Relaxed crystal structures

ScSe (P63/mmc), relaxed in r2SCAN+rVV10:
{"group": "P6_3/mmc", "cell": {"a": 3.788, "c": 6.579}, "sites": [["Sc", "2a", 0, 0, 0], ["Se", "2c", "1/3", "2/3", 0.25]]}

TiAs (P63/mmc), relaxed in r2SCAN+rVV10:
{"group": "P6_3/mmc", "cell": {"a": 3.656, "c": 6.033}, "sites": [["Ti", "2a", 0, 0, 0], ["As", "2c", "1/3", "2/3", 0.25]]}
